Relaxed crystal structures

GdFeBr (P-3m1), relaxed in r2SCAN+rVV10:
{"group": "P-3m1", "cell": {"a": 3.891, "c": 11}, "sites": [["Gd", "2c", 0, 0, 0.1832], ["Fe", "2d", "1/3", "2/3", 0.0068], ["Br", "2d", "1/3", "2/3", 0.643]]}

LaGdBr6 (R3), relaxed in r2SCAN+rVV10:
{"group": "R3", "cell": {"a": 7.379, "c": 18.951}, "sites": [["Gd", "3a", 0, 0, 0.1667], ["La", "3a", 0, 0, 0.8352], ["Br", "9b", 0.3228, 0.3068, 0.082], ["Br", "9b", 0.3186, 0.008, 0.2517]]}

KGdBr4 (P2/m), relaxed in r2SCAN+rVV10:
{"group": "P2/m", "cell": {"a": 8.108, "b": 4.278, "c": 6.206, "beta": 88.02}, "sites": [["Gd", "1a", 0, 0, 0], ["K", "1e", 0.5, 0.5, 0], ["Br", "2n", 0.1346, 0.5, 0.2483], ["Br", "2m", 0.2862, 0, 0.7406]]}

GdBrCl2 (Cm), relaxed in r2SCAN+rVV10:
{"group": "Cm", "cell": {"a": 7.087, "b": 12.076, "c": 6.55, "beta": 111.08}, "sites": [["Gd", "4b", 0, 0.1657, 0], ["Br", "4b", 0.2577, 0.3301, 0.2617], ["Cl", "2a", 0.2168, 0, 0.2449], ["Cl", "2a", 0.7857, 0, 0.7543], ["Cl", "4b", 0.7391, 0.319, 0.7652]]}

GdBrCl2 (Cmcm), relaxed in r2SCAN+rVV10:
{"group": "Cmcm", "cell": {"a": 3.932, "b": 12.047, "c": 8.567}, "sites": [["Gd", "4c", 0, 0.2444, 0.25], ["Br", "4c", 0, 0.5731, 0.25], ["Cl", "8f", 0, 0.1526, 0.567]]}

GdBrCl2 (P21/m), relaxed in r2SCAN+rVV10:
{"group": "P2_1/m", "cell": {"a": 7.548, "b": 4.133, "c": 7.763, "beta": 123.28}, "sites": [["Gd", "2e", 0.3351, 0.25, 0.6723], ["Br", "2e", 0.3595, 0.25, 0.2798], ["Cl", "2e", 0.6955, 0.25, 0.0981], ["Cl", "2e", 0.9131, 0.25, 0.6002]]}
